Relaxed surfaces of NiPdSi2 (Pmc21)

Miller indices refer to the conventional cell with roughly a = 3.4 Å, b = 5.9 Å, c = 5.4 Å. A slab's termination, or an adsorbate's site, needn't be the most stable one. Unless it was free, the lattice is the bulk crystal's, which may come from another functional.

A (110) slab (8 Ni, 8 Pd and 16 Si atoms), relaxed in r2SCAN+rVV10:
32
Lattice="5.3643 0 0 0 6.7632 0 0 0 25.0516" pbc="T T F"
Si 4.398 2.934 7.364
Si 3.575 6.594 7.371
Pd 2.664 4.414 8.099
Ni 5.314 1.052 8.244
Pd 5.295 5.136 8.37
Ni 2.744 1.7 8.456
Si 0.941 2.992 8.964
Si 1.695 6.563 9.084
Si 4.339 1.564 10.164
Si 3.612 5.16 10.185
Pd 2.615 3.021 10.923
Ni 0.007 6.432 10.932
Ni 2.661 0.23 11.203
Pd 5.307 3.677 11.237
Si 0.915 1.524 11.951
Si 1.665 5.125 12.082
Si 4.347 6.736 12.97
Si 3.597 3.574 13.101
Pd 2.625 1.421 13.814
Ni 5.343 4.868 13.849
Pd 5.297 2.076 14.129
Ni 2.689 5.429 14.12
Si 1.656 3.534 14.888
Si 0.929 6.701 14.867
Si 4.377 5.299 15.968
Si 3.623 2.105 16.088
Ni 0.062 3.398 16.596
Pd 2.613 6.725 16.681
Ni 2.632 4.046 16.808
Pd 5.346 0.684 16.953
Si 1.716 2.164 17.688
Si 0.893 5.267 17.68

A (111) slab (10 Ni, 10 Pd and 20 Si atoms), relaxed in r2SCAN+rVV10 with the first 12 atoms held:
40
Lattice="6.3276 0 0 1.7801 6.5248 0 0 0 26.7919" pbc="T T F"
Si 2.32 4.713 11.249
Ni 6.329 4.99 11.971
Pd 5.4 2.383 12.261
Si 3.04 2.845 13.044
Pd 1.346 1.061 13.201
Si 5.314 0.16 13.324
Si 4.594 5.695 13.305
Ni 2.275 4.957 13.535
Si 6.868 3.473 13.809
Ni 4.549 3.75 14.531
Pd 3.62 1.142 14.821
Si 1.26 1.604 15.604
Pd 2.34 4.601 7.479
Si 6.422 5.213 7.892
Si 2.479 2.298 8.062
Si 6.411 1.631 8.238
Pd 4.758 3.397 8.218
Ni 4.095 0.769 8.521
Si 4.047 5.866 8.598
Ni 1.755 6.213 9.448
Pd 7.133 3.619 9.739
Si 4.811 4.079 10.486
Pd 3.105 2.308 10.645
Si 4.574 0.412 10.757
Si 0.771 1.394 10.752
Ni 4.053 6.189 10.968
Pd 7.669 6.37 15.768
Si 2.84 4.506 15.902
Si 5.342 5.442 15.894
Ni 6.846 3.733 16.106
Si 5.099 2.243 16.324
Ni 2.793 2.549 17.04
Pd 3.669 6.44 17.303
Si 5.925 0.487 18.279
Pd 5.953 5.339 18.303
Ni 5.283 2.707 18.457
Si 1.248 3.682 18.542
Si 3.616 4.264 18.515
Si 3.552 1.183 18.861
Ni 1.34 1.607 19.142

A (120) slab (10 Ni, 10 Pd and 20 Si atoms), relaxed in r2SCAN+rVV10 with the first 15 atoms held:
40
Lattice="5.3643 0 0 0 8.9181 0 0 0 24.9519" pbc="T T F"
Ni 0.002 8.703 10.502
Ni 2.684 0.215 10.993
Si 1.687 7.069 11.183
Pd 2.638 2.939 11.559
Si 3.586 5.214 11.611
Si 0.904 1.178 12.094
Pd 5.32 3.453 12.146
Si 4.369 8.241 12.523
Ni 0.002 6.177 12.712
Ni 2.684 6.607 13.203
Si 1.687 4.543 13.392
Pd 2.638 0.413 13.769
Si 3.586 2.688 13.821
Si 0.904 7.57 14.304
Pd 5.32 0.927 14.356
Si 3.6 1.009 7.339
Pd 2.561 7.723 7.384
Si 0.754 6.072 7.646
Pd 5.275 8.362 7.841
Si 4.502 4.341 8.128
Ni 5.306 2.179 8.374
Ni 2.788 2.657 8.725
Si 1.661 0.66 8.867
Pd 2.637 5.384 9.269
Si 3.611 7.642 9.458
Si 0.973 3.64 9.789
Pd 5.329 5.918 10.03
Si 4.348 1.841 10.351
Ni 5.343 3.759 14.779
Si 4.329 5.805 14.836
Ni 2.704 4.119 15.48
Si 1.519 2.191 15.587
Si 3.651 0.18 16.125
Pd 2.592 6.877 16.056
Pd 5.341 7.439 16.503
Si 0.836 5.09 16.555
Ni 0.011 1.279 17.034
Si 4.538 3.398 16.955
Ni 2.807 1.901 17.294
Si 1.683 8.831 17.549

A (011) slab (6 Ni, 6 Pd and 12 Si atoms), relaxed in r2SCAN+rVV10 with the first 8 atoms held:
24
Lattice="3.3561 0 0 0 7.9532 0 0 0 24.7067" pbc="T T F"
Pd 1.678 4.234 11.1
Ni 0 0.242 11.177
Si 1.678 6.625 11.262
Si 1.678 1.795 12.041
Si 0 3.739 12.837
Si 0 7.242 13.27
Ni 0 1.569 13.598
Pd 1.678 5.468 13.606
Pd 1.678 0.578 7.217
Si 1.678 3.014 7.289
Ni 0 4.603 7.373
Si 1.678 6.167 7.961
Si 0 0.108 8.806
Si 0 3.619 9.325
Pd 1.678 1.862 9.674
Ni 0 5.932 9.668
Pd 1.678 7.856 15.022
Ni 0 3.816 15.102
Si 1.678 2.277 15.31
Si 1.678 5.506 16.007
Si 0 7.382 16.97
Si 0 2.921 17.312
Ni 0 5.147 17.348
Pd 1.678 1.205 17.506
